Relaxed structures from a DFT study of gaseous IrH; name: iridium monohydride

They can include metastable forms and fragments. An ion may have rearranged or come apart. Learned potentials proposed many of the starting structures.

The neutral form of IrH (1 H and 1 Ir atoms, triplet), relaxed in ωB97X-D3(BJ):
2
pbc="F F F"
Ir 0.496 0.59 0.097
H -0.496 -0.59 -0.097

The cation of IrH (1 H and 1 Ir atoms, charge +1, quartet), relaxed in ωB97X-D3(BJ):
2
pbc="F F F"
Ir 0.515 0.58 0.068
H -0.515 -0.58 -0.068

The anion of IrH (1 H and 1 Ir atoms, charge -1, doublet), relaxed in ωB97X-D3(BJ):
2
pbc="F F F"
Ir 0.484 0.599 0.095
H -0.484 -0.599 -0.095
